Relaxed point defects in ScFe2 (Fd-3m)

Each is one defect in a periodic cell, named by the atoms that it adds and removes. Nearby atoms may have rearranged, and its site needn't be the most stable one. Unless it was free, the lattice is the bulk crystal's, which may come from another functional.

One Sc vacancy (Fe32Sc15, net moment 58.8 μB), relaxed in r2SCAN:
47
Lattice="-7.0403 7.0403 0 0 -7.0403 -7.0403 -7.0403 0 7.0403" pbc="T T T"
Fe -3.512 -5.277 -5.277
Fe -5.277 -3.512 -5.277
Sc -0.794 -4.486 -4.486
Sc -4.486 -0.794 -4.486
Fe -5.277 -5.277 -3.512
Fe -3.517 -3.517 -3.517
Fe -1.763 -1.763 -3.517
Fe -7.066 -0.025 -3.469
Fe -5.255 1.785 -3.469
Sc -6.14 -2.64 -2.64
Sc -9.68 0.9 -2.64
Fe -1.763 -3.517 -1.763
Fe -3.517 -1.763 -1.763
Fe -5.277 -0.003 -1.768
Fe -7.043 1.763 -1.768
Sc -7.92 -0.88 -0.88
Sc -4.401 2.64 -0.88
Sc -4.486 -4.486 -0.794
Sc -0.794 -0.794 -0.794
Fe -7.066 -3.469 -0.025
Fe -5.277 -1.768 -0.003
Fe -10.509 -0.025 -0.025
Fe -3.512 -0.003 -0.003
Fe -8.808 1.763 -0.003
Fe -1.811 1.785 -0.025
Fe -7.043 3.528 -0.003
Fe -5.255 5.229 -0.025
Sc -9.68 -2.64 0.9
Sc -6.16 0.88 0.88
Sc -9.68 4.4 0.86
Fe -5.255 -3.469 1.785
Fe -7.043 -1.768 1.763
Fe -8.808 -0.003 1.763
Fe -1.811 -0.025 1.785
Fe -10.509 1.785 1.785
Fe -7.066 5.229 1.785
Sc -4.401 -0.88 2.64
Sc -7.92 2.64 2.64
Fe -7.043 -0.003 3.528
Fe -10.558 3.522 3.522
Fe -8.802 5.278 3.522
Sc -9.68 0.86 4.4
Sc -13.22 4.4 4.4
Fe -5.255 -0.025 5.229
Fe -7.066 1.785 5.229
Fe -8.802 3.522 5.278
Fe -10.558 5.278 5.278

One Fe vacancy (Fe31Sc16, net moment 56 μB), relaxed in r2SCAN:
47
Lattice="-7.0403 7.0403 0 0 -7.0403 -7.0403 -7.0403 0 7.0403" pbc="T T T"
Fe -3.521 -5.278 -5.278
Fe -5.278 -3.521 -5.278
Sc -0.881 -4.398 -4.398
Sc -4.398 -0.881 -4.398
Fe -5.278 -5.278 -3.521
Fe -3.52 -3.52 -3.52
Fe -1.762 -1.762 -3.52
Fe -8.758 -1.718 -3.501
Fe -7.04 0 -3.52
Fe -5.322 1.718 -3.54
Sc -6.159 -2.642 -2.642
Sc -9.682 0.881 -2.642
Fe -1.762 -3.52 -1.762
Fe -3.52 -1.762 -1.762
Fe -5.26 0.01 -1.759
Fe -7.03 1.78 -1.759
Fe -8.758 -3.501 -1.718
Fe -10.541 -1.718 -1.718
Sc -4.398 -4.398 -0.881
Sc -7.915 -0.875 -0.875
Sc -0.877 -0.877 -0.877
Sc -4.408 2.632 -0.85
Fe -7.04 -3.52 0
Fe -5.26 -1.759 0.01
Fe -10.56 0 0
Fe -3.52 0 0
Fe -8.8 1.78 0.01
Fe -1.78 1.759 -0.01
Fe -7.04 3.52 0
Fe -5.281 5.26 -0.01
Sc -9.673 4.408 0.85
Sc -9.682 -2.642 0.881
Sc -13.206 0.875 0.875
Sc -6.163 0.877 0.877
Fe -5.322 -3.54 1.718
Fe -10.58 1.718 1.718
Fe -7.03 -1.759 1.78
Fe -8.8 0.01 1.78
Fe -1.78 -0.01 1.759
Fe -7.051 5.26 1.759
Sc -4.408 -0.85 2.632
Sc -7.89 2.632 2.632
Fe -7.04 0 3.52
Sc -9.673 0.85 4.408
Sc -13.231 4.408 4.408
Fe -5.281 -0.01 5.26
Fe -7.051 1.759 5.26
